Relaxed structures from a DFT study of interstitial H in amorphous In-Ga-Zn oxide (In:Ga:Zn = 10:1:1)

They can include metastable forms and reference structures, such as a clean host or a free molecule. Learned potentials proposed many of the starting structures, and made any amorphous part.

A periodic cell (Ga6HIn60O105Zn6, charge +1), relaxed in r2SCAN:
178
Lattice="13.3499 0 0 0 13.3499 0 0 0 13.3499" pbc="T T T"
O 7.343 3.665 0.125
O 10.936 8.538 0.062
O 3.615 3.542 0.156
In 10.399 12.839 0.181
O 9.484 5.835 0.389
O 11.661 11.122 0.386
Zn 0.621 0.518 0.545
In 7.6 1.537 0.611
O 6.304 9.791 0.608
O 0.337 4.11 0.709
In 4.033 1.476 0.916
In 12.164 2.659 1.003
In 2.205 5.019 0.962
O 0.779 9.181 1.024
O 4.03 12.588 1.05
O 1.422 12.212 1.199
In 12.715 7.573 1.405
O 5.705 5.49 1.502
Zn 13.325 10.971 1.496
In 5.811 11.674 1.587
In 10.17 9.605 1.711
O 4.448 8.047 1.768
O 7.26 13.188 1.869
O 8.687 10.883 1.992
O 10.422 0.093 2.122
Ga 9.541 6.247 2.145
O 5.445 2.405 2.226
O 1.232 6.73 2.174
In 2.45 8.605 2.174
O 13.305 1.36 2.253
O 8.825 7.967 2.269
In 6.775 8.607 2.281
In 6.927 4.149 2.415
O 10.982 3.375 2.521
O 7.99 2.321 2.63
O 11.372 6.293 2.585
O 2.895 1.504 2.712
O 3.155 4.896 2.887
O 11.801 8.996 2.915
H 7.553 10.621 3.039
In 2.844 12.488 2.966
In 4.712 6.345 3.173
O 2.897 10.328 3.318
O 12.854 11.757 3.282
In 8.991 12.491 3.263
O 8.592 5.213 3.352
O 6.599 10.473 3.353
In 11.979 0.279 3.484
In 6.388 0.968 3.532
O 4.97 12.652 3.508
In 4.048 3.104 3.692
O 0.638 3.927 3.728
In 12.077 4.613 3.822
In 9.594 2.656 3.866
O 6.354 7.381 3.862
In 1.236 1.944 3.961
In 1.637 5.815 4.114
O 3.05 7.644 4.115
O 5.6 4.551 4.17
Zn 11.587 7.47 4.237
O 9.895 10.989 4.544
O 10.17 0.742 4.61
In 11.885 10.527 4.563
Ga 3.322 9.331 4.85
O 7.602 12.995 4.783
O 2.072 13.297 4.811
O 12.996 6.229 4.934
In 8.062 6.753 4.897
O 12.952 1.21 5.144
O 5.353 1.921 5.086
In 5.881 11.713 5.179
O 2.762 2.625 5.373
O 10.916 3.681 5.354
O 8.178 2.733 5.484
O 10.119 6.766 5.463
O 7.971 8.68 5.725
O 12.044 8.764 5.752
O 4.782 9.974 5.778
In 6.314 3.596 5.919
Zn 3.843 0.991 6.026
O 2.144 5.477 6.093
O 2.201 9.936 6.182
In 9.008 0.493 6.333
In 8.994 10.452 6.328
In 0.711 12.968 6.337
O 7.436 5.393 6.446
O 12.754 11.345 6.386
O 4.561 12.653 6.517
In 11.973 2.272 6.75
In 9.293 4.039 6.686
Ga 10.779 7.795 6.829
In 6.297 8.908 6.901
In 0.363 9.433 6.854
In 0.254 5.824 6.954
O 7.01 10.946 6.961
In 2.902 3.815 7.093
O 4.713 7.565 7.128
O 9.91 12.096 7.33
O 4.979 4.237 7.448
In 3.543 11.079 7.421
O 9.991 2.093 7.511
O 13.149 3.843 7.508
O 7.522 0.468 7.717
O 10.027 9.196 7.72
O 12.943 0.706 7.762
O 1.056 7.633 7.764
O 3.763 1.89 7.95
In 5.899 6.063 7.978
O 11.874 6.821 7.961
O 1.909 12.327 8.087
O 9.454 4.986 8.443
In 3.019 7.775 8.52
In 11.532 11.575 8.515
O 7.231 8.086 8.679
O 12.995 9.877 8.731
In 6.71 12.205 8.69
O 7.223 3.064 8.753
O 2.211 4.729 8.833
O 2.912 9.812 9.121
In 3.19 0.243 9.242
In 5.197 2.911 9.242
O 4.692 11.889 9.16
In 8.564 1.469 9.265
In 0.521 3.685 9.511
Ga 13.313 0.768 9.576
In 10.841 5.869 9.604
In 9.037 9.175 9.559
Ga 8.223 4.411 9.731
O 4.402 6.758 9.686
In 13.088 7.897 9.695
O 6.749 5.459 9.785
O 1.632 1.568 9.931
O 7.803 10.878 9.941
In 1.104 10.963 9.917
O 12.889 12.391 9.988
O 10.156 0.344 10.105
O 12.404 2.287 10.101
O 12.714 5.41 10.237
O 10.551 10.651 10.226
O 7.213 0.209 10.396
O 1.672 7.355 10.396
O 10.967 7.849 10.478
O 4.461 1.243 10.592
In 6.456 7.396 10.564
O 9.076 3.023 10.729
In 2.961 5.612 10.745
Zn 9.176 12.171 10.69
O 4.395 3.95 10.945
In 4.145 10.589 10.868
O 9.29 5.599 11.056
O 2.544 12.006 11.068
O 5.594 9.162 11.288
O 0.145 9.53 11.3
In 10.895 1.803 11.437
O 1.485 4.129 11.425
Ga 5.775 0.231 11.515
O 8.258 8.512 11.458
In 2.837 2.503 11.622
In 11.561 10.015 11.936
O 5.56 11.826 12.04
In 7.229 10.422 12.074
In 13.009 4.937 12.273
In 9.723 7.289 12.261
O 5.878 6.56 12.37
In 1.479 8.213 12.38
O 3.149 9.475 12.546
O 9.024 11.556 12.523
O 11.288 3.643 12.621
In 9.203 4.088 12.622
O 13.173 6.91 12.841
In 5.41 4.611 12.934
O 2.904 6.471 12.854
O 2.33 1.022 12.994
O 5.777 1.28 13.006
O 9.432 1.368 13.025
In 4.684 8.121 13.041
Zn 2.676 12.269 12.996
O 12.166 0.883 13.05

A periodic cell (Ga6HIn60O105Zn6, charge +1), relaxed in HSE06:
178
Lattice="13.3499 0 0 0 13.3499 0 0 0 13.3499" pbc="T T T"
O 3.63 3.527 0.108
O 7.397 3.639 0.071
O 9.485 5.914 0.349
O 11.62 11.16 0.349
In 9.985 12.54 0.505
Zn 0.646 0.537 0.592
In 7.631 1.528 0.595
O 0.397 4.136 0.696
O 6.31 9.895 0.707
In 4.055 1.48 0.901
In 2.262 5.038 0.942
O 0.771 9.167 0.996
In 12.256 2.704 1.068
O 4.038 12.602 1.068
O 1.453 12.225 1.201
O 5.687 5.424 1.401
In 12.827 7.464 1.42
Zn 13.346 10.996 1.432
O 4.239 7.994 1.626
In 10.489 9.541 1.628
O 8.933 10.756 1.707
In 5.768 11.681 1.715
O 7.265 13.15 1.845
Ga 9.64 6.234 2.115
O 5.474 2.413 2.195
O 1.285 6.727 2.21
In 2.402 8.648 2.209
In 6.948 4.16 2.332
O 9.138 8.006 2.324
In 7.322 9.028 2.293
O 13.277 1.332 2.36
O 10.139 13.296 2.413
O 8.017 2.346 2.605
O 11.031 3.352 2.571
O 11.454 6.232 2.569
O 2.914 1.547 2.686
O 3.223 4.954 2.847
O 11.982 8.917 2.922
In 4.818 6.48 3.001
In 2.854 12.514 2.972
O 12.644 11.759 3.124
O 8.613 5.212 3.259
In 8.673 12.046 3.301
O 2.896 10.347 3.37
In 11.879 0.283 3.524
In 6.441 1.009 3.498
O 6.556 7.52 3.538
O 6.859 10.68 3.515
O 4.987 12.703 3.524
In 4.08 3.168 3.628
O 0.689 3.927 3.718
In 9.603 2.662 3.873
In 12.131 4.585 3.863
In 1.271 1.938 3.971
O 5.665 4.654 4.085
In 1.71 5.807 4.115
O 3.147 7.649 4.103
Zn 11.602 7.435 4.244
In 11.891 10.488 4.493
O 9.858 10.841 4.598
In 8.008 6.676 4.776
O 7.638 13.105 4.812
O 2.128 13.312 4.817
O 10.428 1.024 4.909
O 13.021 6.211 4.939
H 7.35 9.191 4.853
Ga 3.379 9.312 4.872
O 5.385 1.988 5.019
O 13.062 1.192 5.216
In 5.906 11.758 5.184
O 2.821 2.672 5.325
O 10.895 3.772 5.376
O 10.019 6.855 5.399
O 8.173 2.794 5.487
O 7.777 8.749 5.607
In 6.303 3.68 5.835
O 11.999 8.767 5.766
O 4.838 10.007 5.78
Zn 3.879 1.013 5.958
O 2.136 5.463 6.093
O 12.986 11.282 6.061
In 8.956 0.605 6.322
O 2.296 9.785 6.279
In 0.706 12.983 6.336
O 7.41 5.456 6.397
In 9.071 10.565 6.456
O 4.585 12.672 6.51
In 11.877 2.182 6.68
In 9.294 4.074 6.694
Ga 10.756 7.785 6.799
In 0.354 9.462 6.818
In 0.246 5.77 6.949
O 7.068 10.975 6.968
In 2.913 3.806 7.072
O 4.7 7.606 7.114
In 6.227 9.009 7.071
O 9.967 12.232 7.304
O 4.991 4.243 7.407
In 3.518 11.115 7.391
O 13.073 3.767 7.479
O 9.942 2.151 7.574
O 1.005 7.619 7.713
O 9.805 9.066 7.67
O 7.542 0.489 7.771
O 12.718 0.517 7.863
O 3.779 1.893 7.922
O 11.84 6.791 7.914
In 5.832 6.084 7.968
O 1.904 12.383 8.053
O 9.401 5.009 8.443
In 2.957 7.813 8.458
O 7.179 8.117 8.681
O 13.04 9.937 8.691
In 6.687 12.238 8.69
O 7.2 3.062 8.846
O 2.124 4.692 8.775
In 11.317 12.195 8.846
O 2.915 9.829 9.103
O 4.683 11.884 9.112
In 3.223 0.245 9.219
In 5.179 2.907 9.212
In 8.588 1.519 9.292
In 0.433 3.677 9.479
Ga 0.025 0.789 9.63
In 10.82 5.884 9.563
O 4.317 6.751 9.616
In 13.05 7.996 9.599
In 9.054 9.237 9.594
O 6.744 5.501 9.735
Ga 8.205 4.422 9.751
O 1.674 1.58 9.87
O 7.742 10.872 9.9
In 1.078 10.98 9.891
O 10.174 0.296 10.102
O 12.407 2.238 10.195
O 10.514 10.743 10.226
O 12.936 12.457 10.188
O 12.619 5.314 10.253
O 1.573 7.34 10.337
O 7.263 0.203 10.433
O 10.93 7.876 10.369
O 4.491 1.238 10.562
In 6.449 7.4 10.553
In 2.887 5.599 10.662
O 9.101 3.018 10.767
In 4.099 10.558 10.833
Zn 8.952 12.271 10.776
O 4.355 3.944 10.882
O 9.277 5.628 11.031
O 2.536 12.009 11.029
O 5.551 9.126 11.32
O 0.123 9.552 11.269
O 1.454 4.098 11.366
O 8.23 8.504 11.427
Ga 5.773 0.223 11.508
In 10.951 1.693 11.6
In 2.823 2.511 11.599
In 11.586 10.121 11.875
O 5.49 11.816 11.939
In 7.111 10.384 12.088
In 9.744 7.334 12.197
In 13.005 4.888 12.258
O 5.815 6.513 12.293
In 1.422 8.192 12.317
O 3.098 9.412 12.427
O 8.835 11.49 12.489
In 9.233 4.165 12.591
O 11.258 3.63 12.694
O 2.857 6.42 12.753
In 5.408 4.569 12.855
O 13.197 6.847 12.851
O 2.373 1.028 12.975
O 9.426 1.069 13.027
O 5.809 1.26 13.003
In 4.565 8.009 12.977
Zn 2.699 12.312 12.968
O 12.296 1.034 13.131
O 11.022 8.557 13.243

A periodic cell (Ga6HIn60O105Zn6, charge +1), relaxed in r2SCAN:
178
Lattice="13.3499 0 0 0 13.3499 0 0 0 13.3499" pbc="T T T"
O 3.611 3.49 0.148
O 7.315 3.619 0.12
O 11.026 8.411 0.079
In 10.427 12.867 0.302
O 11.645 11.051 0.394
O 9.408 5.818 0.457
Zn 0.6 0.504 0.591
In 7.579 1.472 0.606
O 0.381 4.089 0.691
O 6.209 9.737 0.719
In 4.037 1.44 0.903
In 12.185 2.693 1.006
In 2.244 5.013 0.981
O 0.768 9.159 0.988
O 3.973 12.577 1.066
O 1.388 12.19 1.228
In 12.777 7.485 1.384
O 5.678 5.425 1.455
Zn 13.321 10.93 1.544
O 4.22 7.931 1.71
In 10.398 9.531 1.742
O 8.655 10.456 1.65
In 5.665 11.609 1.708
O 7.181 13.098 1.823
O 5.44 2.354 2.213
Ga 9.622 6.154 2.218
O 1.239 6.697 2.199
In 2.373 8.608 2.217
O 13.215 1.33 2.277
O 10.24 13.054 2.324
In 6.93 4.123 2.365
In 7.266 8.94 2.447
O 10.999 3.412 2.512
O 7.987 2.28 2.618
O 11.458 6.25 2.595
O 9.129 7.894 2.593
O 2.856 1.483 2.698
O 3.2 4.923 2.893
O 11.989 8.978 2.956
In 2.796 12.506 2.995
In 4.791 6.42 3.084
In 8.609 11.978 3.103
O 2.93 10.344 3.319
O 12.874 11.774 3.334
O 8.631 5.099 3.38
O 6.684 10.692 3.415
In 11.868 0.255 3.51
In 6.434 0.962 3.542
O 4.905 12.724 3.568
In 4.064 3.119 3.659
O 0.687 3.94 3.698
O 6.487 7.452 3.67
In 12.136 4.609 3.837
In 1.229 1.955 3.934
In 9.561 2.798 3.855
O 5.63 4.583 4.126
In 1.699 5.825 4.142
O 3.057 7.656 4.158
Zn 11.591 7.455 4.256
O 9.833 10.827 4.466
In 11.866 10.529 4.578
O 10.409 1.074 4.779
O 7.674 12.998 4.752
O 13.033 6.24 4.947
In 8.063 6.789 4.875
Ga 3.321 9.339 4.858
O 2.212 13.247 4.943
O 13.053 1.16 5.125
O 5.353 1.929 5.068
In 5.891 11.657 5.113
O 2.768 2.632 5.325
O 10.934 3.799 5.379
O 8.184 2.806 5.474
O 10.098 6.794 5.502
O 7.915 8.705 5.776
O 12.017 8.765 5.768
Zn 3.815 0.946 5.94
In 6.313 3.622 5.874
O 4.743 9.995 5.852
O 2.151 5.458 6.126
O 2.156 9.967 6.147
In 9.06 0.533 6.234
In 8.964 10.472 6.335
In 0.688 12.958 6.333
O 7.409 5.435 6.446
O 12.727 11.323 6.407
In 11.912 2.232 6.637
O 4.714 12.674 6.598
In 9.3 4.086 6.704
In 0.356 9.384 6.845
Ga 10.759 7.827 6.864
In 0.232 5.78 6.95
In 6.303 8.967 7.025
O 6.998 11.02 6.992
In 2.886 3.758 7.072
O 4.76 7.582 7.163
O 9.921 12.122 7.264
O 4.968 4.173 7.436
In 3.489 11.067 7.412
O 7.522 0.71 7.534
O 9.969 2.135 7.532
O 13.145 3.786 7.469
O 12.855 0.682 7.732
O 1.058 7.593 7.748
O 10.046 9.267 7.757
O 3.745 1.796 7.936
In 5.847 6.001 7.977
O 11.85 6.822 7.978
O 1.864 12.292 8.067
In 6.243 12.656 8.164
In 11.536 11.491 8.434
O 9.43 4.97 8.496
In 3.017 7.748 8.525
O 12.984 9.818 8.726
O 2.235 4.634 8.837
O 7.3 8.284 8.796
O 7.162 3.064 8.899
O 2.906 9.784 9.113
In 8.543 1.462 9.228
In 5.13 2.855 9.247
O 4.58 11.901 9.157
In 3.059 0.218 9.291
Ga 13.196 0.746 9.545
In 0.499 3.628 9.473
In 10.828 5.855 9.634
In 9.078 9.185 9.639
O 6.824 5.567 9.745
O 4.415 6.723 9.667
In 13.111 7.823 9.685
Ga 8.207 4.399 9.798
O 1.529 1.534 9.924
In 1.083 10.925 9.908
O 12.844 12.344 9.937
O 6.969 0.137 10.102
O 10.112 0.383 10.123
O 12.346 2.278 10.118
H 7.358 11.851 10.095
O 12.729 5.412 10.202
O 7.845 10.991 10.183
O 10.588 10.618 10.289
O 1.705 7.31 10.36
O 10.954 7.841 10.513
O 4.354 1.224 10.618
In 6.442 7.446 10.57
In 2.965 5.563 10.729
O 9.049 2.985 10.781
Zn 9.415 12.146 10.812
O 4.404 3.932 10.946
In 4.155 10.57 10.878
O 9.303 5.561 11.117
O 2.506 11.974 11.073
O 5.657 9.206 11.342
O 0.202 9.46 11.279
O 1.463 4.073 11.378
Ga 5.714 0.193 11.457
In 10.859 1.818 11.476
O 8.315 8.601 11.571
In 2.797 2.481 11.652
In 11.649 9.878 11.96
O 5.537 11.816 12.045
In 13.05 4.912 12.245
In 9.69 7.25 12.313
In 7.256 10.46 12.292
O 5.885 6.571 12.357
In 1.564 8.148 12.364
O 3.186 9.446 12.513
O 11.311 3.667 12.629
O 8.898 11.85 12.617
In 9.202 4.041 12.694
O 2.891 6.367 12.797
O 13.239 6.874 12.805
O 5.785 1.249 12.945
In 5.396 4.607 12.894
O 2.292 0.987 13.01
Zn 2.628 12.242 13.004
O 12.133 0.851 13.1
In 4.79 8.179 13.121
O 9.497 1.481 13.183

A periodic cell (Ga6HIn60O105Zn6, charge +1), relaxed in HSE06:
178
Lattice="13.3499 0 0 0 13.3499 0 0 0 13.3499" pbc="T T T"
O 11.027 8.447 0.034
O 3.611 3.482 0.144
O 7.322 3.634 0.11
In 10.409 12.861 0.321
O 9.439 5.842 0.425
O 11.668 11.071 0.399
Zn 0.602 0.514 0.616
In 7.57 1.5 0.619
O 0.373 4.074 0.685
O 6.242 9.761 0.722
In 4.043 1.442 0.91
In 12.174 2.696 1.02
In 2.23 4.997 0.979
O 0.783 9.146 1.004
O 3.995 12.576 1.084
O 1.4 12.202 1.254
O 5.68 5.416 1.445
In 12.787 7.487 1.396
Zn 13.337 10.931 1.567
O 4.2 7.92 1.679
In 10.407 9.543 1.697
O 8.687 10.497 1.723
In 5.697 11.634 1.721
O 7.195 13.123 1.845
O 5.442 2.353 2.215
Ga 9.618 6.18 2.192
O 1.235 6.698 2.217
In 2.376 8.596 2.232
O 13.213 1.343 2.291
O 10.251 13.066 2.333
In 6.936 4.14 2.365
O 11 3.394 2.537
O 9.138 7.924 2.508
In 7.295 8.974 2.46
O 7.981 2.307 2.627
O 11.456 6.25 2.585
O 2.86 1.494 2.704
O 3.196 4.925 2.879
O 11.969 8.989 2.944
In 2.816 12.506 3.004
In 4.799 6.431 3.054
In 8.63 12.011 3.142
O 2.919 10.338 3.329
O 8.616 5.145 3.352
O 6.672 10.706 3.42
O 12.844 11.772 3.353
In 11.875 0.262 3.513
In 6.435 0.973 3.551
In 4.065 3.126 3.645
O 6.509 7.454 3.63
O 4.913 12.736 3.584
O 0.671 3.938 3.711
In 12.125 4.613 3.838
In 1.231 1.962 3.938
In 9.561 2.773 3.867
O 5.619 4.598 4.103
In 1.697 5.81 4.136
Zn 11.591 7.463 4.242
O 3.078 7.655 4.153
O 9.833 10.861 4.524
In 11.851 10.53 4.59
O 10.387 1.048 4.772
O 7.671 13.014 4.766
O 13.027 6.234 4.942
In 8.043 6.789 4.885
Ga 3.332 9.339 4.861
O 2.201 13.252 4.936
O 13.047 1.169 5.12
O 5.361 1.959 5.058
In 5.896 11.663 5.117
O 2.777 2.644 5.318
O 10.929 3.792 5.377
O 8.174 2.85 5.466
O 10.084 6.846 5.474
In 6.307 3.661 5.845
O 7.887 8.704 5.782
O 12.039 8.773 5.769
Zn 3.83 0.956 5.929
O 4.746 10.008 5.858
O 2.133 5.439 6.115
O 2.175 9.952 6.162
In 9.104 0.485 6.267
In 0.69 12.964 6.332
O 7.379 5.456 6.444
In 8.952 10.451 6.355
O 12.75 11.319 6.412
In 11.934 2.249 6.641
O 4.727 12.68 6.599
In 9.308 4.039 6.715
In 0.378 9.376 6.838
In 0.231 5.782 6.938
Ga 10.777 7.825 6.852
In 6.296 8.978 7.039
O 6.999 11.024 6.995
In 2.892 3.76 7.066
O 4.756 7.608 7.2
O 9.944 12.081 7.284
O 4.97 4.174 7.426
In 3.494 11.077 7.411
O 9.991 2.11 7.516
O 13.107 3.818 7.492
O 7.571 0.68 7.558
O 12.931 0.745 7.72
O 1.066 7.585 7.739
O 10.039 9.243 7.758
O 3.752 1.802 7.942
In 5.815 6.003 7.968
O 11.853 6.81 7.967
O 1.885 12.301 8.056
In 6.244 12.663 8.16
In 11.55 11.419 8.424
O 9.425 4.943 8.483
In 3.002 7.763 8.547
O 13.011 9.797 8.718
O 2.226 4.575 8.839
O 7.283 8.32 8.811
O 7.136 3.048 8.95
O 2.907 9.791 9.116
O 4.577 11.904 9.146
In 3.066 0.226 9.28
In 8.523 1.458 9.262
In 5.106 2.865 9.253
Ga 13.208 0.732 9.538
In 0.475 3.611 9.479
In 10.824 5.832 9.611
In 9.072 9.177 9.638
O 6.827 5.596 9.71
O 4.375 6.701 9.662
In 13.087 7.826 9.68
Ga 8.192 4.405 9.79
O 1.537 1.506 9.943
In 1.095 10.914 9.915
O 12.854 12.322 9.883
O 6.953 0.127 10.097
O 12.354 2.243 10.146
H 7.37 11.849 10.091
O 10.081 0.401 10.163
O 12.695 5.365 10.221
O 7.861 10.997 10.18
O 10.606 10.589 10.279
O 1.662 7.29 10.351
O 10.96 7.805 10.473
O 4.346 1.224 10.622
In 6.423 7.447 10.562
In 2.934 5.541 10.721
O 9.05 3.003 10.784
Zn 9.438 12.127 10.808
O 4.389 3.93 10.948
In 4.157 10.574 10.877
O 9.295 5.575 11.093
O 2.506 11.949 11.088
O 5.665 9.215 11.337
O 0.196 9.458 11.279
O 1.443 4.047 11.373
Ga 5.707 0.194 11.456
In 10.852 1.819 11.499
O 8.315 8.584 11.552
In 2.787 2.473 11.655
In 11.667 9.925 11.97
O 5.547 11.811 12.025
In 13.042 4.902 12.252
O 5.827 6.579 12.336
In 9.717 7.263 12.278
In 7.262 10.457 12.269
In 1.553 8.117 12.358
O 3.186 9.393 12.469
O 11.289 3.658 12.649
O 8.972 11.743 12.614
In 9.192 4.08 12.668
O 2.824 6.317 12.78
O 13.224 6.859 12.828
In 5.374 4.617 12.896
O 2.303 0.99 13.024
O 5.791 1.229 12.956
Zn 2.632 12.263 13.019
O 12.116 0.862 13.13
In 4.813 8.219 13.121
O 9.46 1.414 13.164

A periodic cell (Ga6HIn60O105Zn6, charge -1), relaxed in r2SCAN:
178
Lattice="13.3499 0 0 0 13.3499 0 0 0 13.3499" pbc="T T T"
O 3.616 3.509 0.117
O 7.319 3.629 0.097
O 10.976 8.411 0.069
In 10.342 12.787 0.288
O 9.415 5.819 0.446
O 11.63 11.044 0.409
Zn 0.562 0.504 0.595
In 7.551 1.493 0.595
O 0.393 4.033 0.664
O 6.236 9.712 0.675
In 4.009 1.477 0.917
In 2.239 5.01 0.95
In 12.18 2.667 1.035
O 0.727 9.128 0.971
O 3.966 12.598 1.071
O 1.365 12.206 1.234
O 5.677 5.423 1.43
In 12.745 7.448 1.362
Zn 13.321 10.915 1.525
O 8.701 10.462 1.644
In 5.692 11.615 1.631
O 4.195 7.924 1.705
In 10.416 9.508 1.78
O 7.191 13.108 1.784
O 5.437 2.372 2.225
Ga 9.639 6.137 2.211
O 1.215 6.656 2.162
In 2.333 8.579 2.199
O 13.207 1.307 2.306
O 10.205 13.091 2.31
In 6.922 4.127 2.363
In 7.28 8.956 2.452
O 7.979 2.282 2.605
O 10.997 3.363 2.553
O 11.473 6.197 2.6
O 9.147 7.875 2.592
O 2.854 1.519 2.696
O 3.204 4.916 2.873
O 12.019 8.928 2.961
In 2.799 12.496 2.984
In 4.786 6.422 3.069
In 8.608 11.971 3.109
O 2.756 10.347 3.284
O 6.733 10.748 3.347
O 12.818 11.739 3.295
O 8.644 5.072 3.361
In 11.85 0.223 3.523
In 6.412 0.932 3.519
O 4.902 12.702 3.535
O 6.545 7.375 3.584
In 4.05 3.111 3.681
O 0.676 3.908 3.698
In 9.555 2.692 3.872
In 12.121 4.571 3.896
In 1.23 1.919 3.969
O 5.631 4.567 4.134
In 1.686 5.804 4.12
O 2.986 7.652 4.134
Zn 11.67 7.431 4.262
O 9.851 10.77 4.433
In 11.889 10.504 4.6
O 7.647 12.988 4.74
O 10.38 0.977 4.822
In 8.125 6.74 4.834
Ga 3.296 9.375 4.799
O 2.15 13.293 4.865
O 13.059 6.187 4.993
O 13.029 1.141 5.148
O 5.342 1.886 5.065
In 5.861 11.631 5.13
O 4.962 9.74 5.346
O 2.781 2.61 5.354
O 10.892 3.723 5.382
O 8.167 2.632 5.5
O 10.174 6.79 5.461
O 7.935 8.62 5.726
O 12.108 8.756 5.785
In 6.331 3.561 5.856
Zn 3.853 0.87 5.973
O 2.222 5.454 6.088
O 2.25 10.001 6.189
In 8.967 0.472 6.272
In 8.963 10.381 6.292
O 7.575 5.287 6.368
O 12.767 11.342 6.382
In 0.741 12.957 6.363
H 5.476 7.031 6.569
O 4.588 12.519 6.556
In 11.897 2.181 6.65
In 9.285 3.972 6.735
Ga 10.834 7.793 6.843
In 6.225 8.881 6.883
In 0.419 9.471 6.887
O 7.009 10.919 6.928
In 0.36 5.786 7.021
In 2.967 3.777 7.074
O 9.928 12.045 7.215
O 5.048 4.192 7.432
O 13.083 3.79 7.461
O 9.957 2.065 7.556
In 3.573 10.99 7.584
O 7.528 0.411 7.712
O 10.03 9.181 7.721
O 12.856 0.655 7.758
O 1.101 7.667 7.778
O 3.781 1.851 7.931
In 6.091 5.999 7.919
O 11.915 6.817 7.994
O 4.554 9.193 8.023
O 1.904 12.335 8.079
O 9.445 4.951 8.493
In 11.481 11.519 8.485
In 2.98 8.004 8.715
O 7.305 7.997 8.677
O 12.937 9.884 8.739
In 6.644 12.16 8.654
O 7.239 3.044 8.784
O 2.124 4.698 8.751
In 3.141 0.243 9.246
In 5.212 2.861 9.228
In 8.55 1.432 9.253
O 4.644 11.97 9.286
O 4.404 6.68 9.44
In 0.466 3.61 9.45
O 2.595 9.935 9.455
Ga 13.23 0.753 9.559
In 10.838 5.859 9.616
In 8.99 9.144 9.557
In 13.067 7.914 9.687
Ga 8.233 4.375 9.797
O 6.766 5.443 9.801
O 1.562 1.548 9.889
O 7.761 10.863 9.938
O 12.769 12.397 10.019
O 10.12 0.319 10.119
In 0.965 11.019 10.084
O 12.353 2.254 10.164
O 12.7 5.347 10.218
O 10.505 10.615 10.239
O 7.136 0.208 10.365
O 1.66 7.313 10.386
In 6.355 7.428 10.494
O 10.933 7.828 10.498
O 4.398 1.253 10.616
In 2.951 5.564 10.637
Zn 9.132 12.143 10.666
O 9.048 2.967 10.791
O 4.385 3.945 10.891
In 4.068 10.621 10.939
O 9.311 5.547 11.107
O 2.473 12.098 11.155
O 1.476 4.068 11.334
O 5.569 9.194 11.294
O 0.081 9.459 11.338
Ga 5.72 0.199 11.504
In 10.849 1.74 11.493
O 8.234 8.522 11.498
In 2.807 2.477 11.621
In 11.494 9.928 11.949
In 7.211 10.421 12.133
O 5.532 11.816 12.114
In 13.044 4.859 12.233
O 5.795 6.576 12.291
In 9.658 7.253 12.284
In 1.514 8.146 12.374
O 8.956 11.641 12.51
O 3.141 9.444 12.577
O 11.29 3.611 12.656
In 9.209 4.049 12.675
O 2.86 6.355 12.75
O 13.207 6.824 12.799
In 5.38 4.617 12.864
O 2.254 1.053 13.04
O 5.731 1.276 12.983
Zn 2.609 12.314 13.039
O 12.096 0.822 13.131
O 9.438 1.357 13.13
In 4.781 8.203 13.122
